Relaxed structures from a DFT study of Mn substituting for Sc at the Σ5 (310)[001] symmetric tilt grain boundary in L12 Al3Sc

They can include metastable forms and reference structures, such as a clean host or a free molecule. Learned potentials proposed many of the starting structures, and made any amorphous part.

A slab (Al132MnSc43, net moment 3.9 μB), relaxed in r2SCAN with the first 24 atoms held:
176
Lattice="8.1732 0 0 4.0866 12.923 0 0 0 42.1" pbc="T T F"
Al 3.065 2.261 19.645
Al 7.152 2.261 19.645
Al 3.065 8.894 19.55
Al 7.152 8.894 19.55
Sc 5.108 10.706 20.662
Sc 9.195 10.706 20.662
Al 7.152 12.741 20.888
Al 11.238 12.741 20.888
Sc 5.108 3.992 20.997
Sc 9.195 3.992 20.997
Al 3.065 6.126 21.046
Al 7.152 6.126 21.046
Al 3.065 8.679 22.084
Al 7.152 8.679 22.084
Al 3.065 2.187 22.296
Al 7.152 2.187 22.296
Al 5.108 6.667 22.637
Al 9.195 6.667 22.637
Al 1.022 0.276 22.675
Al 5.108 0.276 22.675
Al 3.065 4.716 23.289
Al 7.152 4.716 23.289
Sc 7.152 11.261 23.374
Sc 11.238 11.261 23.374
Al 5.058 6.809 6.503
Al 9.246 6.809 6.505
Sc 7.15 8.989 6.65
Mn 3.066 8.773 6.988
Al 5.08 4.335 7.467
Al 9.217 4.333 7.469
Al 9.305 10.747 7.546
Al 5 10.751 7.542
Al 7.153 12.395 7.97
Al 11.237 12.552 8.118
Al 3.067 6.282 8.212
Al 7.152 6.327 8.15
Sc 1.053 1.65 8.592
Sc 5.079 1.653 8.594
Al 5.132 8.242 8.813
Al 9.165 8.24 8.813
Al 7.149 3.647 9.245
Al 3.063 3.647 9.301
Al 7.152 10.043 9.404
Al 11.239 10.057 9.447
Al 5.114 11.988 10.026
Al 9.188 11.989 10.024
Sc 5.115 5.614 10.143
Sc 9.188 5.615 10.142
Al 3.065 1.019 10.599
Al 7.151 1.021 10.587
Al 3.066 7.517 10.767
Al 7.153 7.519 10.767
Al 1.017 2.969 11.28
Al 5.116 2.969 11.28
Sc 5.108 9.427 11.469
Sc 9.196 9.427 11.468
Al 3.066 4.884 12.01
Al 7.152 4.89 12.011
Al 7.152 11.375 11.997
Al 11.239 11.385 11.99
Sc 1.023 0.385 12.594
Sc 5.108 0.385 12.594
Al 5.109 6.841 12.714
Al 9.196 6.841 12.714
Al 3.065 2.325 13.248
Al 7.152 2.323 13.256
Al 3.064 8.793 13.367
Al 7.151 8.787 13.366
Sc 5.111 4.252 13.962
Sc 9.194 4.253 13.962
Al 5.109 10.742 13.975
Al 9.196 10.741 13.975
Al 3.066 6.197 14.624
Al 7.152 6.197 14.625
Al 7.152 12.672 14.57
Al 11.239 12.674 14.57
Al 1.025 1.681 15.207
Al 5.106 1.68 15.208
Sc 5.109 8.147 15.294
Sc 9.196 8.147 15.293
Al 3.066 3.629 15.896
Al 7.152 3.628 15.897
Al 7.152 10.091 15.93
Al 11.239 10.091 15.932
Sc 5.109 12.042 16.53
Sc 9.196 12.042 16.53
Al 5.11 5.565 16.607
Al 9.193 5.565 16.607
Al 3.065 1.032 17.15
Al 7.151 1.032 17.148
Al 3.065 7.459 17.228
Al 7.152 7.46 17.228
Sc 1.023 2.965 17.762
Sc 5.108 2.965 17.763
Al 5.109 9.495 17.878
Al 9.195 9.495 17.878
Al 7.153 11.413 18.507
Al 11.239 11.414 18.508
Al 3.066 4.864 18.62
Al 7.152 4.865 18.62
Al 1.022 0.453 19.177
Al 5.109 0.453 19.177
Sc 5.109 6.909 19.226
Sc 9.195 6.909 19.226
Al 1.021 2.923 23.929
Al 5.107 2.923 23.929
Al 5.109 9.308 23.863
Al 9.196 9.308 23.864
Sc 3.065 7.354 24.644
Sc 7.152 7.354 24.644
Al 3.064 0.915 24.686
Al 7.151 0.916 24.686
Al 5.108 5.429 25.287
Al 9.194 5.429 25.287
Al 5.109 11.904 25.281
Al 9.196 11.904 25.281
Al 7.152 9.946 25.919
Al 11.239 9.946 25.919
Sc 3.063 3.516 25.958
Sc 7.15 3.516 25.958
Al 1.021 1.565 26.587
Al 5.107 1.565 26.587
Al 5.108 8.012 26.576
Al 9.195 8.012 26.576
Al 3.063 6.079 27.248
Al 7.15 6.079 27.248
Sc 7.152 12.541 27.221
Sc 11.238 12.541 27.221
Al 5.107 4.146 27.904
Al 9.194 4.146 27.904
Al 5.108 10.597 27.869
Al 9.194 10.597 27.869
Al 3.064 2.208 28.544
Al 7.15 2.208 28.544
Sc 3.065 8.655 28.533
Sc 7.151 8.655 28.533
Al 1.022 0.277 29.17
Al 5.109 0.277 29.17
Al 5.108 6.727 29.181
Al 9.194 6.727 29.181
Al 7.152 11.25 29.813
Al 11.239 11.25 29.813
Sc 3.064 4.791 29.867
Sc 7.151 4.791 29.867
Al 1.022 2.85 30.499
Al 5.109 2.85 30.499
Al 5.108 9.301 30.47
Al 9.194 9.301 30.47
Sc 3.065 0.907 31.115
Sc 7.151 0.907 31.115
Al 3.064 7.376 31.182
Al 7.151 7.376 31.182
Al 5.109 11.907 31.744
Al 9.195 11.907 31.744
Al 5.108 5.422 31.834
Al 9.195 5.422 31.834
Sc 7.152 9.973 32.37
Sc 11.239 9.973 32.37
Al 3.064 3.471 32.478
Al 7.151 3.471 32.478
Al 1.022 1.52 33.118
Al 5.108 1.52 33.117
Al 5.107 8.034 33.09
Al 9.194 8.034 33.09
Sc 3.064 6.076 33.779
Sc 7.151 6.076 33.779
Al 7.152 12.476 33.857
Al 11.238 12.476 33.857
Al 5.108 4.102 34.297
Al 9.194 4.102 34.297
Al 5.11 10.725 34.255
Al 9.197 10.725 34.255
Sc 3.064 2.188 35.085
Sc 7.151 2.188 35.085
Al 1.02 0.212 35.593
Al 5.106 0.212 35.593

A slab (Al132MnSc43, net moment 3.6 μB), relaxed in r2SCAN with the first 24 atoms held:
176
Lattice="8.1732 0 0 4.0866 12.923 0 0 0 42.1" pbc="T T F"
Al 3.065 2.261 19.645
Al 7.152 2.261 19.645
Al 3.065 8.894 19.55
Al 7.152 8.894 19.55
Sc 5.108 10.706 20.662
Sc 9.195 10.706 20.662
Al 7.152 12.741 20.888
Al 11.238 12.741 20.888
Sc 5.108 3.992 20.997
Sc 9.195 3.992 20.997
Al 3.065 6.126 21.046
Al 7.152 6.126 21.046
Al 3.065 8.679 22.084
Al 7.152 8.679 22.084
Al 3.065 2.187 22.296
Al 7.152 2.187 22.296
Al 5.108 6.667 22.637
Al 9.195 6.667 22.637
Al 1.022 0.276 22.675
Al 5.108 0.276 22.675
Al 3.065 4.716 23.289
Al 7.152 4.716 23.289
Sc 7.152 11.261 23.374
Sc 11.238 11.261 23.374
Al 5.11 6.725 6.507
Al 9.195 6.657 6.521
Sc 3.024 8.906 6.653
Sc 7.193 8.906 6.653
Al 9.193 4.185 7.532
Al 5.105 4.271 7.486
Al 9.198 10.912 7.546
Al 5.111 10.724 7.587
Al 7.038 12.581 8.038
Al 11.354 12.583 8.037
Al 3.069 6.268 8.178
Al 7.15 6.27 8.18
Sc 5.111 1.614 8.578
Al 5.107 8.237 8.781
Al 9.194 8.24 8.771
Mn 1.023 1.774 8.91
Al 3.054 3.6 9.305
Al 7.16 3.602 9.307
Al 7.161 10.062 9.386
Al 11.233 10.061 9.387
Al 5.109 12.029 10.018
Al 9.196 12 10.03
Sc 5.109 5.599 10.146
Sc 9.196 5.602 10.148
Al 3.051 1.019 10.585
Al 7.167 1.018 10.586
Al 3.065 7.52 10.739
Al 7.155 7.52 10.741
Al 1.024 2.98 11.332
Al 5.109 2.956 11.283
Sc 9.196 9.433 11.45
Sc 5.11 9.422 11.452
Al 3.066 4.887 12.018
Al 7.153 4.888 12.018
Al 7.149 11.381 11.974
Al 11.243 11.381 11.975
Sc 1.022 0.38 12.612
Sc 5.109 0.381 12.597
Al 5.11 6.841 12.707
Al 9.196 6.843 12.709
Al 3.065 2.322 13.264
Al 7.153 2.322 13.264
Al 3.065 8.791 13.356
Al 7.152 8.79 13.356
Sc 5.109 4.252 13.96
Sc 9.196 4.259 13.978
Al 5.11 10.737 13.965
Al 9.197 10.738 13.968
Al 3.068 6.2 14.623
Al 7.151 6.2 14.622
Al 7.154 12.668 14.57
Al 11.238 12.668 14.57
Al 1.022 1.68 15.213
Al 5.109 1.68 15.212
Sc 5.109 8.149 15.289
Sc 9.196 8.145 15.29
Al 3.068 3.628 15.9
Al 7.15 3.628 15.899
Al 7.154 10.089 15.924
Al 11.239 10.09 15.924
Sc 5.109 12.039 16.526
Sc 9.196 12.04 16.528
Al 5.109 5.565 16.607
Al 9.196 5.567 16.61
Al 3.065 1.031 17.149
Al 7.151 1.031 17.149
Al 3.065 7.461 17.227
Al 7.152 7.46 17.227
Sc 1.022 2.966 17.764
Sc 5.109 2.966 17.767
Al 5.109 9.495 17.876
Al 9.195 9.494 17.877
Al 7.153 11.412 18.506
Al 11.239 11.413 18.506
Al 3.066 4.865 18.622
Al 7.152 4.866 18.622
Al 1.022 0.452 19.176
Al 5.109 0.452 19.176
Sc 5.108 6.91 19.226
Sc 9.195 6.909 19.226
Al 1.021 2.923 23.929
Al 5.107 2.923 23.929
Al 5.109 9.308 23.863
Al 9.196 9.308 23.864
Sc 3.065 7.354 24.644
Sc 7.151 7.354 24.644
Al 3.064 0.916 24.686
Al 7.151 0.916 24.686
Al 5.108 5.429 25.287
Al 9.194 5.429 25.287
Al 5.109 11.904 25.281
Al 9.196 11.904 25.281
Al 7.152 9.946 25.919
Al 11.239 9.946 25.919
Sc 3.063 3.516 25.958
Sc 7.15 3.516 25.958
Al 1.021 1.565 26.587
Al 5.107 1.565 26.587
Al 5.109 8.012 26.575
Al 9.195 8.012 26.575
Al 3.064 6.079 27.248
Al 7.15 6.079 27.248
Sc 7.152 12.541 27.221
Sc 11.239 12.541 27.221
Al 5.107 4.146 27.903
Al 9.194 4.146 27.903
Al 5.108 10.597 27.869
Al 9.194 10.597 27.869
Al 3.064 2.208 28.544
Al 7.15 2.208 28.544
Sc 3.065 8.655 28.533
Sc 7.151 8.655 28.533
Al 1.022 0.277 29.169
Al 5.109 0.277 29.169
Al 5.108 6.727 29.18
Al 9.194 6.727 29.18
Al 7.152 11.25 29.812
Al 11.239 11.25 29.812
Sc 3.064 4.791 29.866
Sc 7.151 4.791 29.866
Al 1.022 2.849 30.499
Al 5.109 2.849 30.499
Al 5.108 9.301 30.47
Al 9.194 9.301 30.47
Sc 3.065 0.907 31.114
Sc 7.152 0.907 31.114
Al 3.065 7.376 31.181
Al 7.151 7.376 31.181
Al 5.109 11.906 31.744
Al 9.195 11.906 31.743
Al 5.108 5.422 31.834
Al 9.195 5.422 31.834
Sc 7.152 9.973 32.369
Sc 11.239 9.973 32.369
Al 3.064 3.471 32.478
Al 7.151 3.471 32.478
Al 1.022 1.52 33.117
Al 5.108 1.52 33.117
Al 5.107 8.034 33.09
Al 9.194 8.034 33.09
Sc 3.064 6.075 33.779
Sc 7.151 6.075 33.779
Al 7.152 12.476 33.857
Al 11.238 12.476 33.857
Al 5.108 4.102 34.297
Al 9.194 4.102 34.297
Al 5.11 10.725 34.255
Al 9.197 10.725 34.255
Sc 3.064 2.188 35.085
Sc 7.151 2.188 35.085
Al 1.02 0.212 35.593
Al 5.106 0.212 35.593
